Relaxed structures from a DFT study of a regular Ga-O bond near the interface of amorphous HfO2 on amorphous InGa3Zn2O8

They can include metastable forms and reference structures, such as a clean host or a free molecule. Learned potentials proposed many of the starting structures, and made any amorphous part.

A reaction's end (Ga30H2Hf40In10O161Zn20), relaxed in r2SCAN:
263
Lattice="11 0 0 0 11 0 0 0 25.96" pbc="T T T"
O 1.073 1.188 0.325
Ga 0.874 4.689 0.281
Ga 1.822 9.232 0.548
O 4.476 0.012 0.644
O 4.646 5.691 0.681
O 0.781 7.732 0.706
O 3.588 8.479 0.822
Zn 4.473 2.009 0.941
In 9.355 2.599 0.986
O 10.254 5.682 1.053
O 7.527 10.008 1.246
Zn 6.73 0.786 1.438
O 1.957 5.376 1.658
Zn 7.035 7.915 1.739
O 9.126 7.955 1.72
In 9.602 10.102 1.725
O 7.277 5.851 1.754
O 0.935 10.133 1.949
O 6.087 2.602 2.092
Zn 5.775 4.563 2.101
Ga 4.544 9.751 2.084
Ga 1.142 1.269 2.169
O 10.005 1.051 2.287
O 3.088 1.919 2.286
Ga 0.693 6.636 2.282
In 3.619 6.686 2.297
O 0.677 3.129 2.358
H 9.708 7.82 2.501
Ga 8.954 5.433 2.621
O 8.736 3.604 2.685
Zn 2.712 3.76 2.765
O 5.286 8.048 2.842
O 5.773 0.022 3.05
O 1.984 7.72 3.05
O 4.303 4.938 3.384
O 3.379 10.093 3.47
O 10.671 5.694 3.559
Zn 4.072 0.947 3.747
Zn 7.291 2.754 3.676
Ga 1.612 9.5 3.656
O 10.664 8.289 3.829
Ga 0.327 4.025 3.934
O 8.825 10.127 3.868
O 1.07 0.593 4.073
O 8.222 6.18 4.269
H 0.122 7.594 4.323
Ga 6.991 10.628 4.388
In 9.986 0.899 4.492
O 2.023 4.267 4.631
Ga 5.258 7.872 4.75
In 8.759 8.158 4.783
O 7.953 1.307 4.927
O 3.467 6.949 4.982
O 6.822 8.863 4.957
O 10.373 2.97 5.077
O 6.421 3.709 5.054
Ga 3.571 5.111 5.192
O 3.659 1.86 5.334
Ga 7.208 5.256 5.511
O 1.566 9.241 5.545
O 5.844 6.426 5.736
O 5.942 0.247 5.904
In 1.839 1.162 6.008
Zn 4.989 2.906 6.197
Ga 2.738 8.051 6.249
O 4.507 8.714 6.45
O 10.749 0.289 6.52
O 9.706 7.971 6.601
Ga 7.406 1.157 6.746
Ga 10.485 3.423 6.849
Zn 0.058 9.321 6.779
O 4.043 4.529 6.894
Ga 4.776 10.447 7.048
O 7.971 5.206 7.225
O 10.576 5.17 7.332
O 1.022 2.545 7.377
Zn 5.654 7.28 7.419
O 3.018 10.975 7.385
O 6.291 2.375 7.568
O 9.098 2.367 7.577
Ga 9.129 6.612 7.687
O 1.986 7.482 7.808
O 8.297 10.806 7.756
Ga 9.909 0.687 8.188
O 7.392 7.659 8.257
Zn 0.931 5.89 8.382
O 5.775 10.457 8.588
In 7.689 3.638 8.662
O 0.434 9.851 8.696
Ga 4.222 4.678 8.805
Ga 7.437 9.461 8.838
O 4.545 6.67 8.897
Ga 2.246 10.344 8.937
Zn 1.815 2.646 9.044
Zn 5.485 1.528 9.181
O 3.799 2.873 9.183
O 10.211 6.91 9.26
Ga 2.87 7.403 9.514
O 6.031 4.649 9.604
O 2.393 5.475 9.651
O 3.483 9.185 9.653
O 2.004 0.779 10.016
O 9.927 1.024 10.031
Ga 10.728 8.723 10.035
O 7.201 2.059 10.062
O 8.947 9.358 10.11
In 6.33 6.68 10.185
O 8.869 4.184 10.439
O 6.433 8.873 10.478
O 1.34 7.849 10.632
Ga 9.556 5.888 10.723
Ga 4.882 9.912 10.725
O 4.9 0.731 10.826
O 1.139 3.154 10.77
Ga 8.321 0.943 11.002
Zn 0.504 0.47 11.141
In 3.359 2.004 11.241
O 8.147 6.886 11.198
Zn 7.223 3.479 11.528
Ga 1.858 4.8 11.451
O 3.563 4.032 11.716
O 10.984 5.333 11.709
Ga 7.963 8.829 11.68
O 5.082 6.718 11.87
O 0.081 9.625 11.858
In 10.273 3.151 12.009
O 7.713 10.695 12.209
O 4.561 9.403 12.44
O 8.355 2.115 12.491
Ga 4.76 5.089 12.522
Ga 1.143 8.06 12.512
O 10.989 1.302 12.827
O 2.118 6.336 12.837
O 2.828 0.949 12.954
O 6.26 4.145 12.967
Zn 5.718 8.067 13.218
O 1.303 3.742 13.338
O 10.598 7.425 13.418
O 7.615 8.272 13.381
Zn 10.368 10.424 13.467
Zn 3.471 10.232 13.668
O 9.72 4.197 13.808
Hf 0.252 5.533 13.883
Hf 7.416 0.803 14.081
Hf 1.565 1.96 14.102
O 2.122 8.633 14.069
O 4.313 5.251 14.37
Zn 8.936 7.484 14.54
O 5.73 2.021 14.678
Hf 3.187 6.923 14.71
O 8.92 10.672 14.738
Hf 5.745 4.013 15.03
O 4.923 7.948 14.982
O 0.522 10.772 15.06
O 8.473 2.132 15.333
O 6.13 10.616 15.283
O 1.669 5.67 15.371
O 3.035 2.457 15.503
O 7.327 5.066 15.587
O 10.076 5.956 15.62
O 3.31 10.586 15.561
O 0.41 2.17 15.765
Hf 9.134 4.091 15.797
Hf 9.939 0.837 16.111
Hf 4.608 1.005 16.107
O 7.951 7.893 16.152
Hf 1.567 9.454 16.158
Hf 6.166 8.86 16.439
O 2.703 7.663 16.604
O 0.001 8.104 16.709
O 5.41 3.888 17.007
O 10.961 4.106 17.046
Hf 0.701 6.203 17.09
Hf 1.831 2.977 17.159
O 5.473 7.155 17.54
O 10.117 10.373 17.511
O 5.939 1.17 17.622
O 8.435 4.243 17.702
Hf 9.142 8.478 17.744
Hf 6.851 5.61 17.789
O 9.508 1.814 17.895
O 3.487 1.854 17.898
O 7.496 9.682 17.915
O 2.151 10.078 17.903
O 2.193 4.807 18.016
O 4.951 9.667 17.972
Hf 3.684 8.046 18.434
O 1.024 1.76 18.568
O 8.247 6.817 18.655
Hf 5.28 2.82 18.798
Hf 10.05 3.621 18.884
O 10.754 5.732 18.897
O 1.651 7.471 18.978
Hf 6.405 10.906 19.23
Hf 10.08 0.406 19.26
Hf 2.654 0.48 19.322
O 6.045 4.758 19.39
O 10.142 8.399 19.543
O 3.836 6.442 19.695
O 6.912 2.063 19.802
Hf 1.785 5.589 19.936
O 4.615 0.89 20.003
O 3.226 9.367 20.106
O 8.373 10.776 20.123
O 8.83 4.49 20.228
O 0.775 10.751 20.175
O 0.717 3.873 20.308
O 4.17 3.408 20.409
Hf 9.481 6.448 20.424
O 9.817 2.068 20.506
Hf 0.979 8.733 20.526
O 6.156 9.7 20.948
O 2.338 1.596 21.137
Hf 4.752 5.278 21.163
Hf 7.663 3.188 21.294
O 0.416 6.745 21.269
O 8.061 7.616 21.276
Hf 0.534 2.296 21.554
O 2.652 5.553 21.764
Hf 4.377 8.985 21.836
Hf 8.153 9.558 21.777
O 6.658 4.832 21.948
O 10.306 9.411 21.911
Hf 4.205 1.945 21.968
O 5.327 7.122 22.014
O 2.259 8.384 22.201
O 9.172 5.627 22.437
O 6.224 2.086 22.48
O 4.183 10.896 22.498
O 4.255 3.919 22.867
Hf 7.291 6.587 22.91
O 8.63 2.834 23.05
O 0.42 3.491 23.12
Hf 1.584 6.7 23.112
O 0.451 0.886 23.234
O 7.314 8.603 23.473
O 8.716 10.702 23.455
Hf 10.708 10.073 23.73
O 3.216 1.647 23.997
Hf 9.664 4.4 23.965
O 0.202 8.082 23.979
O 4.398 8.887 23.962
Hf 7.047 2.153 24.385
O 5.859 5.871 24.42
O 3.143 6.339 24.385
Hf 3.921 10.793 24.542
O 6.1 0.245 24.569
O 0.308 5.706 24.633
Hf 1.322 2.129 24.656
Hf 4.145 4.46 24.729
O 8.563 6.338 24.713
O 1.983 10.077 24.897
Hf 7.522 9.911 25.071
O 8.114 3.771 25.333
Hf 4.711 7.423 25.268
O 5.391 2.952 25.372
O 2.371 3.784 25.437
O 9.651 9.441 25.524
O 10.713 3.32 25.565
Hf 10.157 7.316 25.55
Zn 7.204 5.424 25.837
O 8.105 1.173 25.898
O 6.423 8.245 25.872

A reaction's end (Ga30H2Hf40In10O161Zn20), relaxed in r2SCAN:
263
Lattice="11 0 0 0 11 0 0 0 25.96" pbc="T T T"
O 8.283 1.415 0.018
Ga 0.924 4.809 0.26
O 0.822 1.222 0.434
Ga 2.054 9.571 0.424
O 4.612 5.63 0.592
O 3.386 8.268 0.558
O 4.502 10.905 0.672
Zn 4.605 1.927 0.814
O 0.45 8.715 0.966
In 9.911 2.239 1.156
O 10.434 5.88 1.217
O 7.511 10.145 1.216
Zn 6.968 0.951 1.478
O 8.887 7.797 1.533
Zn 6.97 7.692 1.639
O 7.284 5.62 1.676
O 1.861 5.402 1.794
H 0.956 8.38 1.786
In 9.461 9.733 1.914
Zn 5.732 4.513 2.066
In 3.548 6.718 2.117
O 2.215 10.405 2.076
Ga 1.491 1.151 2.243
O 3.26 2.028 2.217
Ga 4.661 9.858 2.248
O 6.011 2.542 2.282
O 10.24 0.569 2.451
O 0.721 2.882 2.483
O 8.847 3.414 2.564
Ga 8.946 5.279 2.585
O 5.262 8 2.608
Zn 2.752 3.825 2.712
Ga 0.519 6.521 2.745
O 1.86 7.838 2.844
O 5.871 0.08 3.1
O 4.3 5.009 3.314
Zn 4.66 1.59 3.614
O 10.517 8.006 3.629
Zn 7.519 2.729 3.753
O 10.568 5.349 3.767
Ga 2.047 9.584 3.799
O 3.884 9.565 4.002
O 8.791 9.954 4.049
Ga 0.43 3.792 4.053
O 1.296 0.432 4.191
O 8.095 5.989 4.182
H 0.138 8.19 4.367
Ga 6.986 10.501 4.472
In 10.079 0.655 4.584
O 2.15 4.11 4.65
Ga 4.978 8.003 4.62
In 8.652 7.922 4.666
O 3.233 6.911 4.895
O 6.695 8.694 4.856
O 8.017 1.216 4.962
O 6.388 3.606 5.003
O 10.468 2.716 5.147
Ga 3.688 5.138 5.162
O 3.861 1.796 5.294
Ga 7.026 5.223 5.46
O 1.348 8.952 5.453
O 5.585 6.351 5.567
O 6.017 0.087 5.992
In 1.996 1.291 5.985
Zn 5.013 2.909 6.295
Ga 2.614 7.918 6.287
O 9.607 7.857 6.518
O 4.376 8.586 6.547
O 10.753 0.193 6.585
Ga 7.445 1.084 6.771
Zn 10.931 9.229 6.799
Ga 10.465 3.294 6.889
O 4.043 4.507 6.907
Ga 4.736 10.333 7.043
O 7.825 5.181 7.17
Zn 5.584 7.166 7.324
O 2.97 10.909 7.319
O 1.089 2.55 7.367
O 10.459 5.037 7.398
O 6.314 2.303 7.581
O 9.086 2.264 7.623
Ga 9.04 6.54 7.658
O 1.861 7.397 7.846
O 8.272 10.716 7.814
Ga 9.899 0.55 8.247
O 7.291 7.598 8.234
Zn 0.825 5.799 8.43
O 5.692 10.392 8.622
In 7.677 3.598 8.652
O 0.365 9.797 8.705
Ga 4.191 4.635 8.825
O 4.49 6.605 8.884
Ga 7.371 9.39 8.856
Ga 2.188 10.304 8.889
Zn 1.79 2.61 9.073
Zn 5.477 1.46 9.187
O 3.788 2.822 9.178
O 10.132 6.86 9.234
Ga 2.807 7.338 9.517
O 6.013 4.596 9.614
O 3.402 9.132 9.629
O 2.331 5.415 9.666
O 1.98 0.732 9.986
O 9.909 0.96 10.067
O 7.183 2.011 10.062
Ga 10.682 8.672 10.059
O 8.905 9.283 10.127
In 6.28 6.644 10.163
O 8.839 4.144 10.426
O 6.393 8.832 10.496
O 1.272 7.786 10.643
Ga 9.507 5.853 10.722
Ga 4.82 9.866 10.686
O 4.878 0.687 10.845
O 1.104 3.096 10.785
Ga 8.296 0.906 11.022
Zn 0.51 0.449 11.165
In 3.342 1.963 11.242
O 8.09 6.835 11.206
Zn 7.161 3.451 11.493
Ga 1.818 4.744 11.475
O 3.537 3.992 11.715
O 10.942 5.295 11.706
Ga 7.922 8.781 11.702
O 5.023 6.692 11.841
O 0.068 9.608 11.877
In 10.217 3.135 12.02
O 7.709 10.655 12.23
O 4.476 9.35 12.402
O 8.296 2.101 12.497
Ga 4.718 5.071 12.521
Ga 1.106 8.038 12.524
O 10.928 1.292 12.824
O 2.089 6.316 12.849
O 2.754 0.91 12.932
O 6.245 4.156 12.943
Zn 5.658 8.041 13.19
O 1.278 3.724 13.328
O 10.55 7.392 13.404
O 7.559 8.224 13.4
Zn 10.332 10.414 13.471
Zn 3.437 10.21 13.653
O 9.698 4.188 13.823
Hf 0.234 5.517 13.889
Hf 7.39 0.806 14.085
Hf 1.508 1.929 14.102
O 2.072 8.618 14.084
O 4.314 5.254 14.374
Zn 8.885 7.414 14.545
O 5.696 2.035 14.67
Hf 3.164 6.92 14.718
O 8.902 10.674 14.75
Hf 5.782 4.033 15.007
O 4.894 7.957 14.974
O 0.533 10.843 15.052
O 8.423 2.135 15.341
O 6.098 10.627 15.259
O 1.661 5.654 15.384
O 2.975 2.42 15.49
O 3.297 10.573 15.544
O 7.368 5.073 15.576
O 10.078 5.949 15.629
O 0.317 2.26 15.735
Hf 9.166 4.061 15.829
Hf 9.916 0.862 16.107
Hf 4.58 1.013 16.097
O 7.934 7.875 16.171
Hf 1.547 9.488 16.163
Hf 6.158 8.877 16.416
O 2.674 7.681 16.609
O 10.984 8.126 16.699
O 5.407 3.942 16.976
Hf 1.821 3.02 17.143
O 10.976 4.147 17.083
Hf 0.703 6.234 17.096
O 5.469 7.203 17.533
O 10.147 10.405 17.501
O 5.939 1.225 17.586
O 8.449 4.285 17.72
Hf 9.14 8.517 17.736
Hf 6.877 5.665 17.761
O 3.486 1.9 17.881
O 9.509 1.857 17.881
O 4.949 9.722 17.935
O 7.502 9.74 17.866
O 2.141 10.131 17.899
O 2.204 4.835 18.028
Hf 3.684 8.094 18.422
O 1.03 1.806 18.555
O 8.261 6.865 18.66
Hf 5.287 2.884 18.761
Hf 10.072 3.665 18.91
O 10.774 5.779 18.917
O 1.655 7.524 18.991
Hf 6.411 10.966 19.183
Hf 10.082 0.448 19.25
Hf 2.655 0.539 19.321
O 6.053 4.818 19.351
O 10.143 8.457 19.539
O 3.849 6.505 19.677
O 6.921 2.124 19.773
Hf 1.797 5.632 19.945
O 4.625 0.964 19.97
O 3.226 9.438 20.09
O 8.369 10.82 20.099
O 8.862 4.551 20.246
O 0.765 10.806 20.201
O 4.165 3.483 20.366
O 0.722 3.92 20.359
Hf 9.488 6.509 20.433
O 9.851 2.109 20.473
Hf 0.98 8.782 20.52
O 6.14 9.742 20.884
O 2.349 1.642 21.159
Hf 4.773 5.351 21.151
Hf 7.69 3.229 21.275
O 0.416 6.813 21.291
O 8.05 7.656 21.273
Hf 0.543 2.326 21.592
O 2.663 5.639 21.752
Hf 4.378 9.05 21.807
Hf 8.095 9.61 21.764
Hf 4.251 2.055 21.921
O 6.698 4.905 21.895
O 5.3 7.19 22.016
O 10.256 9.403 21.955
O 2.261 8.458 22.187
O 4.269 0.002 22.454
O 6.284 2.171 22.485
O 9.211 5.702 22.473
O 4.302 3.991 22.816
O 8.814 2.811 22.928
Hf 7.309 6.626 22.921
Hf 1.582 6.794 23.125
O 0.562 3.501 23.197
O 0.392 0.942 23.278
O 7.212 8.657 23.418
O 8.613 10.801 23.416
Hf 10.613 10.123 23.736
Hf 9.748 4.422 23.925
O 4.341 8.987 23.921
O 3.301 1.808 24.008
O 0.376 8.244 24.181
Hf 7.261 2.182 24.344
O 3.13 6.279 24.32
O 5.857 5.884 24.359
Hf 4.096 10.937 24.47
O 6.17 0.352 24.64
Hf 1.369 2.088 24.704
Hf 4.175 4.41 24.728
O 0.308 5.83 24.698
O 8.575 6.564 24.744
O 2.103 10.514 24.856
O 8.066 3.96 24.969
Hf 4.661 7.443 25.131
Hf 7.476 9.866 25.092
O 5.51 2.972 25.388
O 9.494 9.45 25.4
O 2.388 3.783 25.523
O 10.735 3.446 25.621
Zn 7.195 5.463 25.748
Hf 10.102 7.414 25.68
O 6.33 8.279 25.84

A reaction's end (Ga30H2Hf40In10O161Zn20), relaxed in r2SCAN:
263
Lattice="11 0 0 0 11 0 0 0 25.96" pbc="T T T"
O 6.285 8.376 0.006
Ga 0.879 4.827 0.15
O 0.624 1.287 0.347
Ga 1.821 9.351 0.532
O 4.293 10.963 0.642
O 4.54 5.724 0.718
O 0.517 8.069 0.795
O 10.278 5.83 0.926
O 3.444 8.432 0.892
Zn 4.799 1.86 0.976
In 9.741 2.417 1.074
O 7.709 9.94 1.319
O 1.855 5.501 1.619
Zn 7.303 0.834 1.716
O 7.198 5.843 1.718
Zn 7.074 7.955 1.79
In 9.794 9.79 1.825
O 1.045 10.339 1.935
Ga 1.412 1.255 2.1
O 3.167 1.994 2.142
O 6.256 2.612 2.123
Zn 5.726 4.554 2.066
Ga 4.512 9.753 2.074
Ga 0.53 6.764 2.192
O 0.6 2.989 2.313
In 3.493 6.745 2.436
O 9.032 7.755 2.357
O 9.342 0.849 2.47
Ga 8.922 5.624 2.532
O 8.956 3.725 2.571
Zn 2.651 3.816 2.628
O 5.233 8.07 2.842
O 5.767 0.06 2.958
O 1.708 7.827 3.151
O 4.245 4.865 3.34
O 10.682 5.75 3.514
O 3.35 10.154 3.453
Zn 7.573 2.881 3.617
Zn 4.045 1.001 3.691
Ga 1.524 9.651 3.737
Ga 0.157 3.978 3.816
O 1.171 0.747 4.049
O 10.29 9.63 3.989
O 8.285 6.023 4.324
In 10.078 0.78 4.511
O 1.916 4.174 4.479
In 8.989 7.997 4.518
Ga 6.717 10.647 4.454
H 0.725 6.446 4.703
Ga 5.364 7.862 4.73
O 7.045 8.882 4.675
O 3.56 6.882 4.83
O 8.004 0.958 4.939
O 10.247 2.952 5.035
O 6.621 3.578 5.088
Ga 3.438 5.012 5.12
O 3.699 1.95 5.265
Ga 7.26 5.195 5.564
O 1.026 6.615 5.617
O 1.659 9.372 5.605
O 5.985 6.47 5.739
O 5.842 0.205 5.974
In 1.918 1.197 6.011
Ga 2.561 7.848 6.085
Zn 5.07 2.912 6.15
H 0.444 6.044 6.202
O 4.5 8.64 6.354
O 9.632 7.989 6.507
O 10.802 0.324 6.551
Zn 0.023 9.32 6.669
Ga 7.412 1.067 6.759
Ga 10.492 3.408 6.804
O 4.07 4.542 6.815
Ga 4.703 10.319 7.096
O 1.091 2.63 7.3
O 8.011 5.188 7.284
O 10.648 5.182 7.25
O 3.04 0.038 7.434
Zn 5.588 7.249 7.409
O 6.32 2.325 7.553
O 9.137 2.346 7.589
Ga 9.028 6.71 7.674
O 2.024 7.489 7.83
O 8.302 10.773 7.804
Ga 9.927 0.647 8.208
O 7.356 7.651 8.266
Zn 0.888 5.934 8.469
O 5.758 10.403 8.597
In 7.708 3.593 8.666
O 0.378 9.839 8.669
Ga 4.212 4.661 8.767
O 4.543 6.64 8.903
Ga 7.418 9.438 8.87
Ga 2.195 10.317 8.907
Zn 1.779 2.642 9.018
O 3.779 2.869 9.145
Zn 5.457 1.517 9.154
O 10.166 6.897 9.228
Ga 2.872 7.4 9.507
O 6.025 4.616 9.574
O 3.458 9.188 9.648
O 2.384 5.47 9.668
O 1.959 0.768 9.98
O 9.911 1.007 10.05
Ga 10.712 8.725 10.035
O 7.179 2.032 10.064
O 8.93 9.327 10.134
In 6.314 6.643 10.19
O 8.86 4.159 10.452
O 6.414 8.846 10.499
O 1.308 7.835 10.62
Ga 9.534 5.872 10.713
Ga 4.864 9.905 10.714
O 4.869 0.726 10.799
O 1.127 3.139 10.755
Ga 8.303 0.924 11.011
Zn 0.498 0.469 11.153
In 3.32 1.99 11.209
O 8.127 6.861 11.204
Zn 7.185 3.456 11.52
Ga 1.849 4.783 11.45
O 3.551 4.005 11.717
O 10.971 5.326 11.692
Ga 7.942 8.806 11.701
O 5.054 6.702 11.863
O 0.078 9.625 11.866
In 10.247 3.147 12.005
O 7.697 10.677 12.218
O 4.538 9.398 12.431
O 8.32 2.104 12.496
Ga 4.733 5.075 12.527
Ga 1.123 8.051 12.506
O 10.955 1.307 12.825
O 2.106 6.331 12.834
O 2.783 0.933 12.923
O 6.25 4.153 12.963
Zn 5.688 8.056 13.206
O 1.288 3.736 13.32
O 10.575 7.413 13.404
O 7.589 8.244 13.397
Zn 10.353 10.424 13.467
Zn 3.442 10.229 13.652
O 9.707 4.195 13.809
Hf 0.241 5.527 13.873
Hf 7.401 0.809 14.081
Hf 1.543 1.951 14.094
O 2.097 8.628 14.067
O 4.304 5.25 14.376
Zn 8.913 7.447 14.546
O 5.713 2.03 14.684
Hf 3.171 6.925 14.711
O 8.91 10.678 14.738
Hf 5.753 4.024 15.028
O 4.908 7.947 14.979
O 0.528 10.811 15.05
O 8.448 2.139 15.333
O 6.113 10.621 15.268
O 1.656 5.666 15.368
O 3.01 2.439 15.492
O 3.295 10.581 15.546
O 7.339 5.07 15.583
O 10.069 5.956 15.615
O 0.369 2.219 15.744
Hf 9.14 4.082 15.807
Hf 9.929 0.855 16.102
Hf 4.595 0.999 16.104
O 7.939 7.875 16.167
Hf 1.552 9.469 16.154
Hf 6.159 8.869 16.424
O 2.685 7.673 16.601
O 10.983 8.115 16.698
O 5.408 3.939 17.009
Hf 1.819 2.997 17.145
O 10.957 4.129 17.061
Hf 0.686 6.218 17.081
O 5.469 7.187 17.547
O 10.123 10.387 17.494
O 5.944 1.207 17.601
O 8.435 4.275 17.714
Hf 9.131 8.498 17.739
Hf 6.851 5.638 17.786
O 9.507 1.837 17.879
O 3.491 1.881 17.885
O 4.94 9.712 17.928
O 7.493 9.71 17.891
O 2.141 10.091 17.898
O 2.187 4.828 18.011
Hf 3.679 8.083 18.428
O 1.035 1.78 18.549
O 8.236 6.85 18.68
Hf 5.277 2.847 18.785
Hf 10.048 3.65 18.896
O 10.749 5.769 18.904
O 1.649 7.513 18.98
Hf 10.066 0.419 19.247
Hf 6.404 10.94 19.209
Hf 2.672 0.501 19.31
O 6.063 4.78 19.398
O 10.135 8.443 19.539
O 3.833 6.465 19.675
O 6.916 2.098 19.781
Hf 1.78 5.621 19.916
O 4.628 0.929 19.982
O 3.25 9.421 20.087
O 8.357 10.808 20.116
O 0.77 10.794 20.179
O 0.726 3.899 20.313
O 8.849 4.528 20.261
O 4.188 3.438 20.418
Hf 9.463 6.501 20.44
O 9.847 2.086 20.456
Hf 0.968 8.773 20.507
O 6.138 9.738 20.919
O 2.365 1.605 21.12
Hf 4.749 5.317 21.161
Hf 7.622 3.239 21.275
O 0.411 6.79 21.264
O 8.054 7.683 21.311
Hf 0.557 2.284 21.515
O 2.661 5.576 21.739
Hf 8.097 9.625 21.801
Hf 4.371 9.034 21.851
O 10.261 9.468 21.923
Hf 4.215 2 21.982
O 6.646 4.889 21.963
O 5.298 7.169 22.009
O 2.287 8.43 22.141
O 6.233 2.125 22.491
O 9.143 5.712 22.471
O 4.234 10.951 22.504
O 8.707 2.794 22.932
O 4.254 3.961 22.887
Hf 7.238 6.664 22.936
O 0.478 3.46 23.115
Hf 1.639 6.752 23.063
O 0.431 0.918 23.209
O 7.193 8.699 23.483
O 8.664 10.757 23.485
Hf 10.656 10.144 23.73
Hf 9.66 4.36 23.856
O 0.325 8.194 23.944
O 3.175 1.7 23.999
O 4.282 8.909 24
Hf 7.112 2.183 24.393
O 3.106 6.34 24.398
O 0.314 5.776 24.491
O 5.802 5.946 24.452
Hf 3.934 10.85 24.539
Hf 1.274 2.151 24.647
O 6.078 0.298 24.678
O 8.463 6.583 24.731
Hf 4.152 4.462 24.77
O 1.932 10.283 24.933
O 8.032 3.922 25.048
Hf 7.497 9.937 25.144
Hf 4.639 7.44 25.339
O 5.431 2.983 25.39
Hf 10.187 7.346 25.365
O 10.679 3.476 25.51
O 2.339 3.795 25.452
O 9.596 9.399 25.493
Zn 7.208 5.476 25.81
O 8.214 1.27 25.882
